Relaxed structures: amorphous Fe72P20Ni8

A learned potential made each cell by melting and quenching, and DFT then relaxed it at 0 K.

A cell of the glass, with its volume free (72 Fe, 8 Ni and 20 P atoms), relaxed in r2SCAN:
100
Lattice="10.5526 0 0 0 10.5526 0 0 0 10.5526" pbc="T T T"
Fe 3.943 6.264 0.255
Fe 7.029 7.479 0.431
Fe 2.635 1.983 0.604
Fe 4.411 3.929 0.641
Ni 3.394 8.641 0.559
Fe 9.69 0.066 0.765
Fe 8.848 3.074 0.839
Fe 5.04 1.617 1.072
Fe 6.208 5.412 1.137
Fe 7.403 1.141 1.303
P 0.617 2.805 1.331
Fe 5.691 9.71 1.398
Fe 2.189 4.554 1.54
Fe 8.598 5.61 1.573
Fe 9.402 7.966 1.56
Ni 1.24 8.756 1.649
Fe 0.426 6.289 1.741
P 7.89 9.509 1.653
Fe 1.082 0.551 2.01
P 2.607 6.91 2.066
Fe 4.951 7.511 2.137
Fe 3.446 10.423 2.256
Fe 6.184 3.459 2.54
P 3.828 2.895 2.57
Fe 9.673 1.776 2.793
Fe 10.377 4.275 2.82
Fe 4.403 5.225 2.946
Fe 7.256 7.845 3.179
Fe 9.821 9.58 3.298
Fe 5.423 1.234 3.415
P 7.558 1.976 3.448
Fe 1.775 2.54 3.392
P 6.989 5.559 3.4
Fe 9.217 6.489 3.733
Fe 7.263 10.231 3.82
Fe 0.75 7.703 3.87
Fe 5.042 9.205 3.927
Fe 2.114 4.955 3.985
Fe 3.21 7.363 4.202
Fe 2.05 9.711 4.194
P 0.449 0.756 4.319
Fe 8.37 3.971 4.288
Fe 5.49 6.871 4.675
P 3.825 0.394 4.753
Fe 4.061 2.902 4.835
P 0.129 5.217 4.889
Fe 10.533 2.932 5.018
P 8.813 8.466 5.008
Fe 8.812 1.031 5.077
Fe 6.085 4.371 5.3
P 3.937 5.274 5.336
Fe 2.067 1.419 5.725
Fe 7.713 6.399 5.745
Fe 6.653 8.693 5.81
Ni 5.643 0.438 6.015
P 1.741 8.352 6.039
Fe 10.42 9.872 6.037
Fe 10.297 7.02 6.101
Ni 3.897 8.964 6.119
Fe 1.925 3.763 6.337
P 8.2 2.802 6.441
Ni 2.431 6.348 6.509
Fe 9.695 4.441 6.715
P 4.1 1.967 6.945
Ni 4.97 6.696 7.091
Fe 10.395 1.663 7.173
Fe 8.083 0.508 7.292
Fe 4.268 4.193 7.309
Fe 8.696 8.595 7.378
Fe 1.869 10.252 7.409
Fe 7.047 4.693 7.515
Fe 6.364 2.343 7.776
P 8.976 6.234 7.825
P 6.427 9.576 7.876
Fe 0.587 8.165 8.114
Fe 4.204 10.55 8.119
Fe 2.214 1.922 8.318
P 0.583 3.556 8.349
Fe 0.732 5.774 8.303
Fe 6.955 7.236 8.401
P 3.251 5.96 8.547
Fe 3.047 8.2 8.464
Ni 10.122 10.311 8.639
Fe 8.877 3.36 8.745
Fe 5.388 5.204 9.242
Fe 4.422 2.455 9.257
Fe 8.41 1.276 9.542
Fe 6.136 0.557 9.65
Fe 2.484 4.137 9.612
Fe 5.276 8.531 9.594
Fe 7.865 5.225 9.843
Ni 9.486 6.971 9.835
Fe 7.957 9.396 9.798
Fe 0.333 1.861 9.878
Fe 1.769 10.263 10.017
Fe 6.633 3.12 10.259
Fe 1.629 6.981 10.255
P 0.008 8.814 10.272
P 3.973 0.086 10.372
Fe 10.505 4.688 10.483

A cell of the glass, with its volume free (72 Fe, 8 Ni and 20 P atoms), relaxed in r2SCAN:
100
Lattice="10.5424 0 0 0 10.5424 0 0 0 10.5424" pbc="T T T"
Ni 2.927 8.294 0.082
Fe 6.58 0.78 0.214
Fe 9.294 2.649 0.34
Fe 2.772 4.199 0.384
P 7.443 7.066 0.425
P 0.274 8.377 0.539
Fe 8.507 9.04 0.469
Fe 1.161 6.247 0.574
Fe 8.851 5.039 0.808
Fe 6.335 5.083 0.765
Fe 1.576 10.215 1.044
Fe 4.166 0.13 1.097
Fe 6.221 9.045 1.242
Fe 4.898 2.653 1.287
Fe 2.435 1.896 1.378
Fe 3.565 6.186 1.42
Fe 0.648 3.856 1.53
Ni 7.224 2.893 1.739
Fe 8.432 0.769 1.784
P 0.181 1.412 1.791
P 4.08 8.456 2.016
Fe 1.738 8.041 2.279
P 5.048 4.661 2.427
Fe 5.742 6.9 2.392
Fe 10.114 9.463 2.38
Fe 8.212 7.302 2.601
Fe 5.994 0.717 2.729
P 7.75 9.482 2.877
Fe 9.346 3.021 2.978
Fe 3.082 3.826 3.03
Fe 1.607 5.665 2.973
Fe 7.319 4.951 3.071
Fe 9.737 5.29 3.089
P 3.687 1.594 3.212
Ni 3.058 9.992 3.252
P 10.459 7.391 3.48
Fe 1.181 2.49 3.65
Fe 5.529 2.975 3.838
Fe 9.851 0.676 3.944
P 7.584 2.035 3.926
Fe 3.316 7.337 4.049
Ni 5.54 8.906 3.95
Fe 4.8 5.43 4.503
P 6.574 6.969 4.553
Fe 9.111 8.812 4.707
Ni 1.214 8.877 4.672
Fe 7.349 10.497 4.845
Fe 4.762 0.604 4.885
P 2.568 5.252 5.047
Fe 7.762 3.996 5.145
Fe 8.717 6.441 5.063
Fe 2.119 0.747 5.216
Fe 10.095 4.147 5.278
Fe 0.547 6.392 5.433
Fe 3.447 2.906 5.46
Fe 3.578 9.209 5.573
P 1.02 2.638 5.943
P 10.463 10.301 5.866
Fe 9.076 1.885 5.953
P 5.592 3.865 5.954
Fe 6.389 1.735 6.075
Fe 5.028 7.464 6.098
Fe 6.713 5.669 6.605
Fe 5.853 9.674 6.647
Fe 2.411 7.363 6.727
Fe 10.197 8.284 6.946
Fe 1.524 4.638 7.01
Fe 3.982 5.343 6.968
Fe 7.677 7.849 6.973
Fe 8.209 10.338 6.988
Fe 1.859 9.806 7.095
Fe 4.01 0.602 7.238
Fe 9.234 5.502 7.303
Fe 7.43 3.427 7.539
Fe 2.137 1.947 7.7
Ni 4.777 2.967 7.722
Fe 10.247 3.02 7.822
Fe 0.025 0.453 8.035
P 0.662 6.494 8.016
P 5.452 6.764 8.171
Fe 3.919 8.564 8.218
Ni 6.236 1.059 8.326
P 2.851 3.839 8.662
P 9.08 9.346 8.796
Fe 8.548 1.533 8.851
Fe 1.17 8.555 9.008
Ni 7.302 5.821 9.088
Fe 2.789 6.236 9.12
Fe 6.75 8.998 9.05
P 8.762 4.134 9.21
Fe 2.539 0.051 9.412
Fe 0.479 4.64 9.495
Fe 4.817 4.828 9.472
P 4.864 10.281 9.457
Fe 9.479 7.115 9.555
Fe 4.003 2.042 9.752
Fe 6.619 3.116 9.858
Fe 1.116 2.185 9.955
Fe 10.148 0.21 10.381
Fe 5.147 7.222 10.358

A cell of the glass, with its volume free (72 Fe, 8 Ni and 20 P atoms), relaxed in r2SCAN:
100
Lattice="10.5406 0 0 0 10.5406 0 0 0 10.5406" pbc="T T T"
P 8.373 0.272 0.114
Fe 0.003 10.123 0.18
Fe 1.272 3.667 0.302
P 4.609 6.333 0.281
Fe 5.475 2.005 0.54
Fe 6.406 9.618 0.451
Fe 7.936 3.82 0.555
Fe 9.692 2.031 0.834
Fe 8.989 6.614 0.784
Fe 6.7 7.182 0.754
P 1.367 1.243 0.88
Fe 0.767 6.008 0.872
Fe 5.409 4.395 1.245
P 0.211 8.244 1.228
Fe 4.211 8.328 1.347
Fe 2.986 5.38 1.605
Fe 4.419 0.144 1.724
Fe 8.591 9.06 1.678
Fe 3.103 2.809 1.806
P 9.848 4.558 1.933
Fe 7.011 0.668 2.231
Fe 1.73 9.947 2.192
P 6.793 2.933 2.405
Fe 7.594 5.211 2.428
Fe 1.933 7.516 2.524
P 6.09 8.913 2.599
Fe 9.447 0.526 2.796
Fe 0.766 2.411 2.789
Fe 5.26 6.488 2.837
Fe 10.014 6.826 2.923
Fe 7.77 7.517 3.15
Fe 8.909 2.885 3.335
Fe 1.206 4.745 3.312
Fe 4.911 2.146 3.372
Fe 3.892 4.318 3.548
P 3.184 0.664 3.558
Fe 3.952 8.364 3.824
P 2.916 6.228 4.039
Fe 9.959 9.045 4.145
Fe 7.674 9.721 4.202
Fe 5.239 10.347 4.23
Fe 1.044 0.484 4.4
Fe 6.343 3.999 4.4
Fe 9.084 5.162 4.363
Fe 7.147 1.596 4.537
P 6.866 6.108 4.489
P 1.666 8.784 4.497
Fe 2.529 2.493 4.714
Ni 0.735 6.806 5.045
Fe 0.221 3.082 5.263
Fe 4.747 5.815 5.405
Fe 8.729 7.352 5.405
Fe 6.065 8.053 5.424
Fe 9.402 0.902 5.459
P 4.367 3.534 5.612
Ni 8.242 3.459 5.836
Fe 2.122 4.76 5.758
Fe 3.006 10.251 5.752
Fe 3.107 7.601 6.021
Ni 4.909 1.424 6.104
P 6.477 10.345 6.159
Fe 10.025 5.092 6.567
Fe 7.249 5.734 6.645
Fe 0.427 9.059 6.587
Fe 8.512 9.451 6.626
Fe 1.082 1.105 6.771
Ni 7.442 1.515 7.028
Fe 5.968 3.695 7.191
Fe 4.775 9.379 7.202
Fe 9.679 2.471 7.392
Fe 3.097 2.656 7.371
P 4.919 6.997 7.371
Fe 1.264 6.543 7.474
Ni 3.503 5.306 7.694
Fe 9.414 7.23 7.687
Fe 6.996 7.946 7.849
Fe 1.173 3.836 7.996
Fe 3.108 0.385 8.094
Ni 2.632 8.464 8.219
Fe 8.122 4.31 8.316
Fe 9.451 0.233 8.361
Fe 5.256 1.713 8.513
P 1.046 9.934 8.668
Fe 6.85 10.302 8.718
Fe 5.831 5.777 9.063
Fe 1.009 1.649 9.176
Fe 10.103 5.42 9.285
P 7.938 6.401 9.331
Fe 7.827 2.038 9.382
Fe 4.806 8.225 9.422
P 9.83 3.201 9.483
P 6.158 3.611 9.514
P 1.947 5.498 9.471
Fe 0.503 7.828 9.482
Fe 8.561 8.687 9.614
Fe 3.848 3.962 9.739
P 4.682 10.488 9.862
Fe 3.216 1.762 10.144
Ni 2.64 7.316 10.447
Ni 2.64 9.803 10.4

A cell of the glass, with its volume free (72 Fe, 8 Ni and 20 P atoms), relaxed in r2SCAN:
100
Lattice="10.5513 0 0 0 10.5513 0 0 0 10.5513" pbc="T T T"
P 0.583 5.951 0.016
Fe 6.94 0.313 0.146
P 9.809 2.542 0.063
Fe 1.195 3.787 0.099
Fe 4.493 6.735 0.168
Fe 5.105 4.137 0.367
P 3.728 8.87 0.506
P 8.306 5.219 0.708
Fe 2.985 2.349 0.759
Fe 8.145 8.804 0.787
Fe 1.751 7.646 0.92
P 0.224 9.36 1.206
Fe 4.396 0.332 1.318
Fe 2.755 5.182 1.29
Fe 6.804 6.699 1.341
Ni 0.694 1.473 1.379
Fe 9.694 7.063 1.451
Fe 6.036 2.15 1.596
Ni 5.721 8.827 1.608
Fe 10.041 4.292 1.824
Fe 8.499 2.108 1.854
P 4.948 5.549 2.243
Fe 7.069 4.344 2.438
Fe 3.556 7.429 2.402
Fe 2.2 9.687 2.393
Fe 9.112 10.322 2.355
Fe 4.304 3.441 2.678
Fe 1.698 3.67 2.849
Fe 6.752 0.086 2.886
Fe 2.63 1.392 2.986
Ni 7.845 8.252 3.145
Fe 1.045 6.08 3.185
Fe 0.152 8.449 3.298
Fe 8.676 5.886 3.439
P 4.806 1.276 3.45
Fe 4.306 9.597 3.618
Fe 0.348 0.686 3.716
Fe 5.581 7.137 3.711
P 8.604 1.356 3.916
Fe 6.655 2.509 4.009
Ni 3.336 5.519 4.016
Fe 9.889 3.205 4.11
Fe 2.545 8.066 4.525
Fe 5.615 4.726 4.567
P 6.345 9.073 4.641
P 1.494 2.34 4.778
P 9.238 7.824 4.851
Fe 8.698 9.975 4.938
Fe 3.875 2.782 4.982
Fe 2.793 0.348 5.174
Fe 7.874 4.363 5.281
P 9.997 5.099 5.303
Ni 1.566 4.472 5.383
Fe 5.659 0.559 5.486
Fe 7.184 7.055 5.546
Fe 0.712 9.536 5.506
P 4.564 6.566 5.642
Fe 0.516 6.951 5.666
Fe 8.18 1.936 6.015
P 6.015 2.968 6.225
Fe 0.084 1.248 6.32
Fe 4.028 9.055 6.36
Fe 3.901 4.492 6.737
Fe 2.605 6.711 6.782
Fe 2.134 2.436 6.967
Fe 6.225 5.354 6.975
Fe 6.515 9.306 7.019
P 8.656 0.022 7.068
Fe 10.177 3.545 7.079
Fe 9.301 8.264 7.133
Fe 4.342 1.545 7.233
Ni 8.846 5.766 7.173
P 1.143 8.434 7.461
Ni 2.267 10.434 7.544
Fe 7.826 3.597 7.72
P 1.653 4.552 7.665
Fe 4.84 7.271 7.911
P 7.314 7.318 7.894
Fe 6.679 1.146 8.038
Ni 10.507 10.249 8.247
Fe 0.391 6.371 8.26
Fe 5.602 3.381 8.431
Fe 9.003 1.705 8.615
Fe 4.841 9.998 8.75
P 4.674 5.288 8.945
Fe 0.856 1.937 8.986
Fe 2.829 8.33 8.992
Fe 8.134 9.513 8.988
P 3.04 1.196 9.109
Fe 3.201 3.464 9.076
Fe 2.578 5.88 9.294
Fe 9.522 4.456 9.358
Fe 6.904 5.473 9.38
Fe 8.75 6.949 9.657
Fe 0.076 8.341 9.701
Fe 6.215 8.219 9.794
Fe 5.078 1.72 9.943
Fe 7.386 2.959 10.186
Fe 1.809 10.267 10.308
Fe 9.609 0.247 10.477
